Relaxed structures from a DFT study of imidazole adsorbed on dried amorphous SiO2, with strained, exposed Si and 1.4 free OH per nm²

They can include metastable forms and reference structures, such as a clean host or a free molecule. Learned potentials proposed many of the starting structures, and made any amorphous part.

A slab (C3H12N2O58Si29), relaxed in r2SCAN+rVV10 with the first 34 atoms held:
104
Lattice="12.0481 0 0 -0.1842 12.0409 0 0 0 31" pbc="T T F"
H 6.495 8.504 5
H 1.397 2.37 5.221
H 5.891 4.253 5.189
H 11.44 11.547 5.236
O 0.269 11.591 5.618
O 0.771 2.226 5.933
O 8.161 3.645 6.092
H 10.633 4.226 6.212
Si 6.606 3.958 6.436
Si 6.571 8.685 6.449
Si 0.771 0.764 6.654
O 7.192 10.182 6.744
H 2.94 4.14 6.884
Si 9.444 3.98 7.027
O 5.941 2.668 7.147
O 7.549 7.546 7.092
O 5.076 8.57 7.086
O 2.237 0.405 7.21
O 6.488 5.182 7.481
O 9.145 0.083 7.704
O 11.695 0.874 7.784
O 9.067 5.368 7.81
O 3.884 10.753 7.875
O 9.703 2.679 7.951
Si 7.654 6.183 7.968
Si 7.948 10.878 8
Si 3.326 0.06 8.346
Si 10.2 1.178 8.301
Si 4.285 9.267 8.312
O 8.806 9.659 8.647
O 2.967 8.441 8.835
O 6.863 11.426 9.101
O 5.329 9.28 9.562
O 2.308 11.819 9.685
Si 2.997 4.277 8.365
O 3.065 5.872 8.541
Si 5.36 2.493 8.63
O 4.486 1.14 8.656
O 4.362 3.693 9.016
O 1.772 3.61 9.219
O 7.372 6.421 9.543
O 6.679 2.601 9.55
Si 2.87 7.04 9.609
O 10.402 1.043 9.88
Si 9.172 9.515 10.241
O 1.421 6.801 10.304
O 10.658 10.053 10.541
O 9.192 3.193 10.715
O 4.111 7.119 10.665
Si 7.118 11.608 10.692
Si 7.708 2.536 10.774
Si 1.365 3.278 10.767
O 9.03 7.992 10.768
O 11.815 3.088 10.86
O 8.064 0.964 10.984
Si 10.475 2.197 11.017
Si 7.739 7.035 10.988
Si 5.051 8.427 10.955
O 8.077 10.376 11.076
Si 2.04 0.267 11.169
O 2.104 1.906 11.258
O 6.469 7.909 11.527
O 0.336 11.85 11.466
O 1.759 4.593 11.688
O 5.852 11.769 11.697
Si 1.199 6.132 11.766
Si 11.346 10.669 11.883
O 4.292 9.356 12.027
O 6.962 3.133 12.055
O 8.06 5.921 12.111
O 11.726 6.093 12.347
O 2.839 11.622 12.271
O 10.422 1.449 12.424
O 0.257 9.473 12.463
O 1.944 7.224 12.747
O 10.164 11.117 12.9
Si 3.616 10.419 13.041
Si 6.306 0.02 13.319
Si 9.432 0.473 13.393
Si 1.197 8.545 13.389
O 7.723 11.681 13.532
Si 7.35 2.743 13.584
Si 8.184 5.725 13.726
O 6.163 1.581 13.87
O 8.691 1.949 13.909
Si 11.35 6.337 13.928
O 2.453 9.532 13.874
O 4.859 11.128 13.905
O 9.752 6.103 14.105
O 7.638 4.249 14.218
H 7.145 7.649 14.172
O 0.05 7.779 14.353
O 7.225 6.761 14.527
O -0.046 5.188 14.897
N 10.321 0.414 15.033
H 0.885 5.31 15.094
H 10.605 10.375 15.248
H 10.385 2.507 15.452
C 10.732 11.369 15.639
C 10.672 1.502 15.707
N 11.466 1.143 16.723
C 11.446 11.815 16.705
H 11.893 1.787 17.367
H -0.001 11.297 17.43

A slab (C3H12N2O58Si29), relaxed in r2SCAN+rVV10 with the first 34 atoms held:
104
Lattice="12.0481 0 0 -0.1842 12.0409 0 0 0 31" pbc="T T F"
H 6.495 8.504 5
H 1.397 2.37 5.221
H 5.891 4.253 5.189
H 11.44 11.547 5.236
O 0.269 11.591 5.618
O 0.771 2.226 5.933
O 8.161 3.645 6.092
H 10.633 4.226 6.212
Si 6.606 3.958 6.436
Si 6.571 8.685 6.449
Si 0.771 0.764 6.654
O 7.192 10.182 6.744
H 2.94 4.14 6.884
Si 9.444 3.98 7.027
O 5.941 2.668 7.147
O 7.549 7.546 7.092
O 5.076 8.57 7.086
O 2.237 0.405 7.21
O 6.488 5.182 7.481
O 9.145 0.083 7.704
O 11.695 0.874 7.784
O 9.067 5.368 7.81
O 3.884 10.753 7.875
O 9.703 2.679 7.951
Si 7.654 6.183 7.968
Si 7.948 10.878 8
Si 3.326 0.06 8.346
Si 10.2 1.178 8.301
Si 4.285 9.267 8.312
O 8.806 9.659 8.647
O 2.967 8.441 8.835
O 6.863 11.426 9.101
O 5.329 9.28 9.562
O 2.308 11.819 9.685
Si 2.997 4.278 8.364
O 3.073 5.873 8.535
Si 5.359 2.493 8.63
O 4.487 1.139 8.656
O 4.359 3.69 9.018
O 1.767 3.618 9.218
O 7.376 6.421 9.545
O 6.678 2.605 9.552
Si 2.868 7.038 9.605
O 10.407 1.045 9.883
Si 9.165 9.513 10.242
O 1.417 6.794 10.291
O 10.654 10.052 10.536
O 9.197 3.192 10.71
O 4.103 7.12 10.666
Si 7.114 11.61 10.691
Si 7.714 2.534 10.769
Si 1.367 3.285 10.768
O 9.024 7.993 10.774
O 11.818 3.084 10.877
O 8.07 0.962 10.975
Si 10.475 2.195 11.024
Si 7.734 7.034 10.995
Si 5.045 8.427 10.953
O 8.068 10.374 11.075
Si 2.038 0.276 11.163
O 2.111 1.914 11.253
O 0.328 11.87 11.449
O 6.454 7.892 11.528
O 1.756 4.599 11.688
O 5.838 11.787 11.681
Si 1.198 6.14 11.76
Si 11.343 10.685 11.867
O 4.287 9.359 12.026
O 6.979 3.124 12.058
O 8.051 5.911 12.115
O 11.72 6.113 12.327
O 2.826 11.624 12.268
O 10.406 1.468 12.445
O 0.256 9.505 12.473
O 1.938 7.25 12.724
O 10.161 11.139 12.88
Si 3.61 10.425 13.036
Si 6.291 0.032 13.304
Si 9.415 0.477 13.402
Si 1.196 8.557 13.383
O 7.706 11.694 13.5
Si 7.356 2.744 13.591
Si 8.218 5.735 13.728
O 6.159 1.589 13.869
Si 11.38 6.349 13.918
O 2.452 9.54 13.877
O 4.849 11.141 13.895
O 8.692 1.949 13.956
O 9.783 6.075 14.11
O 7.63 4.261 14.21
H 6.481 7.007 14.311
O 0.038 7.804 14.345
O 7.403 6.878 14.543
H 11.896 4.364 14.765
O 0.126 5.278 14.856
H 10.676 10.265 14.949
N 10.163 0.243 15.106
C 10.555 11.164 15.529
H 9.762 2.126 16.032
C 10.187 1.146 16.148
N 10.946 11.328 16.797
C 10.799 0.559 17.21
H 11.412 10.623 17.343
H 11.029 0.923 18.194

A slab (C3H12N2O58Si29), relaxed in r2SCAN+rVV10 with the first 34 atoms held:
104
Lattice="12.0481 0 0 -0.1842 12.0409 0 0 0 31" pbc="T T F"
H 6.495 8.504 5
H 1.397 2.37 5.221
H 5.891 4.253 5.189
H 11.44 11.547 5.236
O 0.269 11.591 5.618
O 0.771 2.226 5.933
O 8.161 3.645 6.092
H 10.633 4.226 6.212
Si 6.606 3.958 6.436
Si 6.571 8.685 6.449
Si 0.771 0.764 6.654
O 7.192 10.182 6.744
H 2.94 4.14 6.884
Si 9.444 3.98 7.027
O 5.941 2.668 7.147
O 7.549 7.546 7.092
O 5.076 8.57 7.086
O 2.237 0.405 7.21
O 6.488 5.182 7.481
O 9.145 0.083 7.704
O 11.695 0.874 7.784
O 9.067 5.368 7.81
O 3.884 10.753 7.875
O 9.703 2.679 7.951
Si 7.654 6.183 7.968
Si 7.948 10.878 8
Si 3.326 0.06 8.346
Si 10.2 1.178 8.301
Si 4.285 9.267 8.312
O 8.806 9.659 8.647
O 2.967 8.441 8.835
O 6.863 11.426 9.101
O 5.329 9.28 9.562
O 2.308 11.819 9.685
Si 2.996 4.279 8.364
O 3.074 5.873 8.535
Si 5.359 2.493 8.631
O 4.487 1.139 8.656
O 4.359 3.69 9.017
O 1.767 3.618 9.217
O 7.369 6.426 9.542
O 6.676 2.605 9.557
Si 2.869 7.038 9.605
O 10.408 1.044 9.882
Si 9.166 9.515 10.242
O 1.418 6.795 10.292
O 10.656 10.052 10.531
O 9.198 3.193 10.707
O 4.105 7.121 10.666
Si 7.115 11.611 10.691
Si 7.715 2.534 10.771
Si 1.367 3.286 10.768
O 9.023 7.994 10.772
O 11.818 3.084 10.874
O 8.073 0.963 10.974
Si 10.475 2.195 11.023
Si 7.736 7.034 10.991
Si 5.046 8.427 10.954
O 8.067 10.373 11.075
Si 2.039 0.278 11.163
O 2.112 1.915 11.252
O 0.328 11.872 11.448
O 6.454 7.889 11.538
O 1.754 4.6 11.688
O 5.84 11.79 11.682
Si 1.196 6.141 11.762
Si 11.344 10.686 11.863
O 4.293 9.36 12.029
O 6.988 3.123 12.065
O 8.058 5.906 12.102
O 11.716 6.115 12.326
O 2.828 11.625 12.267
O 10.404 1.471 12.445
O 0.256 9.506 12.469
O 1.935 7.251 12.724
O 10.156 11.138 12.869
Si 3.611 10.427 13.037
Si 6.293 0.036 13.307
Si 9.416 0.476 13.404
Si 1.194 8.559 13.382
O 7.707 11.694 13.501
Si 7.364 2.746 13.6
Si 8.213 5.739 13.718
O 6.164 1.592 13.873
Si 11.376 6.35 13.918
O 2.451 9.542 13.875
O 4.85 11.143 13.895
O 8.696 1.945 13.969
H 6.615 7.256 14.019
O 9.779 6.072 14.111
O 7.646 4.263 14.213
O 0.032 7.807 14.342
O 7.361 6.883 14.495
H 11.896 4.369 14.775
O 0.126 5.283 14.856
H 10.636 10.236 14.941
N 10.184 0.234 15.096
C 10.557 11.143 15.514
H 9.858 2.136 16.011
C 10.264 1.148 16.126
N 10.989 11.31 16.768
C 10.89 0.554 17.176
H 11.45 10.597 17.309
H 11.159 0.921 18.149

A slab (C3H12N2O58Si29), relaxed in r2SCAN+rVV10 with the first 34 atoms held:
104
Lattice="12.0481 0 0 -0.1842 12.0409 0 0 0 31" pbc="T T F"
H 6.495 8.504 5
H 1.397 2.37 5.221
H 5.891 4.253 5.189
H 11.44 11.547 5.236
O 0.269 11.591 5.618
O 0.771 2.226 5.933
O 8.161 3.645 6.092
H 10.633 4.226 6.212
Si 6.606 3.958 6.436
Si 6.571 8.685 6.449
Si 0.771 0.764 6.654
O 7.192 10.182 6.744
H 2.94 4.14 6.884
Si 9.444 3.98 7.027
O 5.941 2.668 7.147
O 7.549 7.546 7.092
O 5.076 8.57 7.086
O 2.237 0.405 7.21
O 6.488 5.182 7.481
O 9.145 0.083 7.704
O 11.695 0.874 7.784
O 9.067 5.368 7.81
O 3.884 10.753 7.875
O 9.703 2.679 7.951
Si 7.654 6.183 7.968
Si 7.948 10.878 8
Si 3.326 0.06 8.346
Si 10.2 1.178 8.301
Si 4.285 9.267 8.312
O 8.806 9.659 8.647
O 2.967 8.441 8.835
O 6.863 11.426 9.101
O 5.329 9.28 9.562
O 2.308 11.819 9.685
Si 2.995 4.277 8.366
O 3.062 5.872 8.543
Si 5.36 2.494 8.632
O 4.486 1.14 8.657
O 4.36 3.693 9.016
O 1.768 3.613 9.221
O 7.367 6.427 9.541
O 6.676 2.607 9.557
Si 2.869 7.04 9.611
O 10.404 1.042 9.881
Si 9.17 9.516 10.24
O 1.419 6.807 10.307
O 10.659 10.053 10.529
O 9.196 3.19 10.714
O 4.11 7.12 10.666
Si 7.116 11.609 10.692
Si 7.711 2.535 10.775
Si 1.364 3.28 10.77
O 9.028 7.993 10.768
O 11.816 3.081 10.868
O 8.066 0.963 10.977
Si 10.475 2.191 11.023
Si 7.74 7.034 10.986
Si 5.05 8.427 10.954
O 8.072 10.374 11.075
Si 2.04 0.273 11.166
O 2.111 1.911 11.256
O 6.465 7.902 11.537
O 0.333 11.861 11.455
O 1.753 4.598 11.689
O 5.845 11.777 11.689
Si 1.193 6.137 11.768
Si 11.347 10.676 11.867
O 4.292 9.355 12.03
O 6.98 3.126 12.066
O 8.06 5.913 12.102
O 11.72 6.109 12.347
O 2.834 11.622 12.268
O 10.413 1.446 12.433
O 0.265 9.485 12.45
O 1.94 7.227 12.751
O 10.164 11.116 12.883
Si 3.615 10.424 13.038
Si 6.302 0.025 13.313
Si 9.427 0.469 13.401
Si 1.195 8.553 13.381
O 7.716 11.678 13.512
Si 7.366 2.74 13.597
Si 8.188 5.732 13.72
O 6.168 1.583 13.873
O 8.698 1.936 13.942
Si 11.347 6.35 13.931
O 2.451 9.537 13.874
O 4.855 11.133 13.9
H 6.882 7.515 13.952
O 9.75 6.115 14.108
O 7.655 4.251 14.219
O 0.038 7.807 14.348
O 7.239 6.802 14.488
O -0.044 5.216 14.901
H 10.59 10.255 15.033
N 10.229 0.285 15.079
H 0.893 5.305 15.083
C 10.571 11.2 15.549
H 10.068 2.27 15.854
C 10.408 1.266 16.032
N 11.074 11.433 16.765
C 11.059 0.716 17.09
H 11.532 10.739 17.333
H 11.402 1.137 18.017

A slab (C3H12N2O58Si29), relaxed in r2SCAN+rVV10 with the first 34 atoms held:
104
Lattice="12.0481 0 0 -0.1842 12.0409 0 0 0 31" pbc="T T F"
H 6.495 8.504 5
H 1.397 2.37 5.221
H 5.891 4.253 5.189
H 11.44 11.547 5.236
O 0.269 11.591 5.618
O 0.771 2.226 5.933
O 8.161 3.645 6.092
H 10.633 4.226 6.212
Si 6.606 3.958 6.436
Si 6.571 8.685 6.449
Si 0.771 0.764 6.654
O 7.192 10.182 6.744
H 2.94 4.14 6.884
Si 9.444 3.98 7.027
O 5.941 2.668 7.147
O 7.549 7.546 7.092
O 5.076 8.57 7.086
O 2.237 0.405 7.21
O 6.488 5.182 7.481
O 9.145 0.083 7.704
O 11.695 0.874 7.784
O 9.067 5.368 7.81
O 3.884 10.753 7.875
O 9.703 2.679 7.951
Si 7.654 6.183 7.968
Si 7.948 10.878 8
Si 3.326 0.06 8.346
Si 10.2 1.178 8.301
Si 4.285 9.267 8.312
O 8.806 9.659 8.647
O 2.967 8.441 8.835
O 6.863 11.426 9.101
O 5.329 9.28 9.562
O 2.308 11.819 9.685
Si 2.988 4.294 8.354
O 3.091 5.886 8.509
Si 5.344 2.501 8.633
O 4.484 1.141 8.651
O 4.339 3.693 9.01
O 1.753 3.65 9.21
O 6.6 2.631 9.639
O 7.395 6.402 9.551
Si 2.872 7.036 9.593
O 10.469 1.08 9.87
O 1.408 6.777 10.245
Si 9.105 9.52 10.279
O 9.169 3.244 10.543
O 4.093 7.118 10.666
O 10.521 10.162 10.728
Si 7.07 11.62 10.683
Si 7.735 2.513 10.757
Si 1.372 3.322 10.763
O 9.014 7.99 10.784
O 8.122 0.934 10.868
Si 10.459 2.303 10.921
O 11.812 3.168 10.877
Si 7.738 6.999 11.02
Si 5.052 8.416 10.955
O 7.951 10.335 11.085
Si 2.028 0.287 11.163
O 2.085 1.93 11.233
O 6.452 7.863 11.515
O 0.316 11.896 11.502
O 5.789 11.925 11.641
O 1.79 4.626 11.687
Si 1.206 6.168 11.734
O 4.306 9.386 12.004
Si 11.324 10.755 12.015
O 8.064 5.873 12.135
O 7.199 2.97 12.182
O 10.226 1.605 12.34
O 11.74 6.113 12.315
O 2.827 11.64 12.255
O 0.189 9.542 12.589
O 1.936 7.314 12.653
Si 3.61 10.431 13.019
O 10.246 11.339 13.138
Si 9.32 0.533 13.217
Si 6.254 0.079 13.277
O 7.688 11.723 13.316
Si 1.197 8.571 13.413
Si 7.514 2.66 13.748
Si 8.231 5.722 13.772
Si 11.39 6.331 13.907
O 2.458 9.56 13.856
O 4.849 11.17 13.863
O 6.239 1.579 13.984
H 4.018 4.923 14.018
O 9.811 6.079 14.092
O 8.808 1.762 14.23
O 7.795 4.181 14.274
O 0.11 7.73 14.366
O 7.386 6.796 14.573
C 3.905 5.722 14.732
H 6.382 6.702 14.703
O 0.096 5.184 14.816
H 11.652 4.368 14.936
N 4.819 6.62 15.043
H 1.881 5.456 15.3
N 2.766 5.94 15.422
C 4.24 7.453 15.966
C 2.957 7.048 16.208
H 4.781 8.283 16.39
H 2.181 7.432 16.846
